Relaxed structures: R-3m SnSb2Te4(0001) on Fm-3m CaF2(110)

5 cells of SnSb2Te4(0001) on 4 of CaF2(110), with [10-10] along [1-10]; the film is strained by +2.3% and +0.2% in the plane and −1.5% along its normal. The learned potential PET-MAD placed the film on the substrate, for up to three pairs of terminations. DFT then relaxed up to 6 Å on each side of the interface, with the rest of the substrate held and the rest of the film rigid, and the same atoms of each slab alone.

The interface (40 Ca, 80 F, 20 Sb, 10 Sn and 40 Te atoms), relaxed in r2SCAN+rVV10:
190
Lattice="-7.6747 0 0 -3.8374 -10.8537 0 0 0 60.48" pbc="T T F"
F -7.672 -9.428 7.704
F -3.835 -9.428 7.704
F -7.671 -6.854 7.712
F -3.834 -6.854 7.712
F -7.672 -4.001 7.704
F -3.835 -4.001 7.704
F -7.671 -1.427 7.712
F -3.834 -1.427 7.712
Ca -9.591 -8.141 7.892
Ca -5.753 -8.141 7.892
Ca -5.753 -2.714 7.892
Ca -1.916 -2.714 7.892
Ca -7.673 -5.427 9.563
Ca -3.836 -5.427 9.563
Ca -7.673 0 9.563
Ca -3.836 0 9.563
F -9.591 -9.505 9.666
F -5.754 -9.505 9.666
F -9.591 -6.776 9.668
F -5.754 -6.776 9.668
F -5.754 -4.078 9.666
F -1.917 -4.078 9.666
F -5.754 -1.349 9.668
F -1.916 -1.349 9.668
F -7.673 -9.499 11.55
F -3.836 -9.499 11.55
F -7.673 -4.072 11.55
F -3.836 -4.072 11.55
Ca -9.593 -8.14 11.586
Ca -5.755 -8.14 11.586
F -7.674 -6.783 11.551
F -3.836 -6.783 11.551
Ca -5.755 -2.713 11.586
Ca -1.918 -2.713 11.586
F -7.674 -1.356 11.551
F -3.836 -1.356 11.551
F -9.593 -9.497 13.48
F -5.756 -9.497 13.48
F -9.593 -6.784 13.48
F -5.756 -6.784 13.48
Ca -7.675 -5.427 13.48
Ca -3.837 -5.427 13.48
F -5.756 -4.07 13.48
F -1.919 -4.07 13.48
F -5.756 -1.357 13.48
F -1.919 -1.357 13.48
Ca -3.837 0 13.48
Ca 0 0 13.48
F -7.675 -9.497 15.398
F -3.837 -9.497 15.398
Ca -9.593 -8.14 15.398
Ca -5.756 -8.14 15.398
F -7.675 -6.784 15.398
F -3.837 -6.784 15.398
F -7.675 -4.07 15.398
F -3.837 -4.07 15.398
Ca -5.756 -2.713 15.398
Ca -1.919 -2.713 15.398
F -7.675 -1.357 15.398
F -3.837 -1.357 15.398
F -9.593 -9.497 17.317
F -5.756 -9.497 17.317
F -9.593 -6.784 17.317
F -5.756 -6.784 17.317
Ca -7.675 -5.427 17.317
Ca -3.837 -5.427 17.317
F -5.756 -4.07 17.317
F -1.919 -4.07 17.317
F -5.756 -1.357 17.317
F -1.919 -1.357 17.317
Ca -3.837 0 17.317
Ca 0 0 17.317
F -7.675 -9.497 19.236
F -3.837 -9.497 19.236
Ca -9.593 -8.14 19.236
Ca -5.756 -8.14 19.236
F -7.675 -6.784 19.236
F -3.837 -6.784 19.236
F -7.675 -4.07 19.236
F -3.837 -4.07 19.236
Ca -5.756 -2.713 19.236
Ca -1.919 -2.713 19.236
F -7.675 -1.357 19.236
F -3.837 -1.357 19.236
Ca -7.674 -5.427 21.122
Ca -3.837 -5.428 21.123
Ca -3.838 -0.001 21.126
Ca 0.001 -0.001 21.119
F -9.591 -9.496 21.159
F -5.758 -9.497 21.159
F -9.595 -6.785 21.159
F -5.754 -6.785 21.159
F -5.758 -4.069 21.159
F -1.917 -4.069 21.159
F -5.754 -1.358 21.159
F -1.921 -1.358 21.159
F -7.675 -9.494 23.05
F -3.836 -9.485 23.03
F -7.675 -6.795 23.033
F -3.836 -6.793 23.045
F -7.673 -4.063 23.045
F -3.838 -4.062 23.035
F -7.673 -1.371 23.031
F -3.838 -1.363 23.049
Ca -9.591 -8.141 23.139
Ca -5.758 -8.142 23.137
Ca -5.753 -2.715 23.14
Ca -1.921 -2.715 23.138
Ca -7.673 -5.431 24.817
Ca -3.836 -5.427 24.819
Ca -7.674 -0.001 24.801
Ca -3.834 -0.001 24.835
F -9.595 -9.558 25
F -5.753 -9.557 24.994
F -9.579 -6.727 25
F -5.77 -6.727 24.993
F -5.741 -4.13 25.001
F -1.933 -4.131 24.993
F -5.755 -1.299 25
F -1.919 -1.3 24.995
Te -7.762 -8.731 27.947
Te -3.925 -2.226 27.942
Te -3.926 -6.567 28.026
Te -7.764 -4.389 28.035
Te -0.099 -0.052 28.085
Sb -5.301 -8.729 29.625
Sb -9.081 -6.558 29.625
Sb -5.237 -4.389 29.624
Sb -1.467 -2.219 29.625
Sb -5.205 -0.047 29.615
Te -10.337 -8.745 31.594
Te -6.5 -6.553 31.586
Te -2.663 -4.408 31.584
Te -6.5 -2.218 31.594
Te -2.663 -0.053 31.575
Sn -7.809 -8.736 33.448
Sn -3.972 -6.565 33.448
Sn -7.809 -4.394 33.448
Sn -3.972 -2.224 33.448
Sn -0.135 -0.053 33.448
Te -5.254 -8.737 35.298
Te -9.092 -6.566 35.298
Te -5.254 -4.395 35.298
Te -1.417 -2.225 35.298
Te -5.254 -0.054 35.298
Sb -10.38 -8.737 37.251
Sb -6.543 -6.566 37.251
Sb -2.705 -4.396 37.251
Sb -6.543 -2.225 37.251
Sb -2.705 -0.054 37.251
Te -7.829 -8.737 38.881
Te -3.992 -6.566 38.881
Te -7.829 -4.396 38.881
Te -3.992 -2.225 38.881
Te -0.154 -0.054 38.881
Te -5.225 -8.738 41.9
Te -9.063 -6.567 41.9
Te -5.225 -4.396 41.9
Te -1.388 -2.225 41.9
Te -5.225 -0.055 41.9
Sb -10.352 -8.734 43.532
Sb -6.515 -6.564 43.532
Sb -2.678 -4.393 43.532
Sb -6.515 -2.222 43.532
Sb -2.678 -0.051 43.532
Te -7.803 -8.737 45.484
Te -3.966 -6.566 45.484
Te -7.803 -4.396 45.484
Te -3.966 -2.225 45.484
Te -0.128 -0.054 45.484
Sn -5.251 -8.736 47.336
Sn -9.088 -6.565 47.336
Sn -5.251 -4.394 47.336
Sn -1.414 -2.224 47.336
Sn -5.251 -0.053 47.336
Te -10.394 -8.735 49.181
Te -6.557 -6.564 49.181
Te -2.719 -4.393 49.181
Te -6.557 -2.223 49.181
Te -2.719 -0.052 49.181
Sb -7.855 -8.73 51.146
Sb -4.017 -6.56 51.146
Sb -7.855 -4.389 51.146
Sb -4.017 -2.218 51.146
Sb -0.18 -0.047 51.146
Te -5.31 -8.733 52.784
Te -9.148 -6.563 52.784
Te -5.31 -4.392 52.784
Te -1.473 -2.221 52.784
Te -5.31 -0.05 52.784

The strained slab of R-3m SnSb2Te4(0001) alone (20 Sb, 10 Sn and 40 Te atoms), relaxed in r2SCAN+rVV10:
70
Lattice="-7.6747 0 0 -3.8374 -10.8537 0 0 0 38.4" pbc="T T F"
Te -7.757 -8.737 6.812
Te -3.92 -6.565 6.814
Te -7.757 -4.397 6.815
Te -3.919 -2.225 6.814
Te -0.082 -0.052 6.812
Sb -5.212 -8.731 8.449
Sb -9.049 -6.561 8.449
Sb -1.373 -2.217 8.449
Sb -5.213 -0.048 8.448
Sb -5.212 -4.39 8.45
Te -10.353 -8.734 10.408
Te -6.515 -6.565 10.41
Te -2.677 -4.394 10.408
Te -6.514 -2.223 10.408
Te -2.679 -0.052 10.41
Sn -7.821 -8.735 12.252
Sn -3.984 -6.565 12.252
Sn -7.821 -4.394 12.252
Sn -3.984 -2.223 12.252
Sn -0.146 -0.052 12.252
Te -5.266 -8.736 14.103
Te -9.104 -6.566 14.103
Te -5.266 -4.395 14.103
Te -1.429 -2.224 14.103
Te -5.266 -0.053 14.103
Sb -10.392 -8.737 16.055
Sb -6.554 -6.566 16.055
Sb -2.717 -4.395 16.055
Sb -6.554 -2.224 16.055
Sb -2.717 -0.054 16.055
Te -7.841 -8.737 17.685
Te -4.003 -6.566 17.685
Te -7.841 -4.395 17.685
Te -4.004 -2.224 17.685
Te -0.166 -0.054 17.685
Te -5.237 -8.737 20.704
Te -9.075 -6.566 20.704
Te -5.237 -4.396 20.704
Te -1.4 -2.225 20.704
Te -5.237 -0.054 20.704
Sb -10.364 -8.734 22.336
Sb -6.527 -6.563 22.336
Sb -2.689 -4.392 22.336
Sb -6.527 -2.222 22.336
Sb -2.689 -0.051 22.336
Te -7.815 -8.736 24.288
Te -3.977 -6.566 24.288
Te -7.815 -4.395 24.288
Te -3.977 -2.224 24.288
Te -0.14 -0.053 24.288
Sn -5.263 -8.735 26.14
Sn -9.1 -6.565 26.14
Sn -5.263 -4.394 26.14
Sn -1.425 -2.223 26.14
Sn -5.263 -0.052 26.14
Te -10.406 -8.734 27.985
Te -6.568 -6.564 27.985
Te -2.731 -4.393 27.985
Te -6.568 -2.222 27.985
Te -2.731 -0.051 27.985
Sb -7.867 -8.73 29.951
Sb -4.029 -6.559 29.951
Sb -7.867 -4.388 29.951
Sb -4.029 -2.218 29.951
Sb -0.192 -0.047 29.951
Te -5.322 -8.733 31.588
Te -9.159 -6.562 31.588
Te -5.322 -4.391 31.588
Te -1.485 -2.221 31.588
Te -5.322 -0.05 31.588
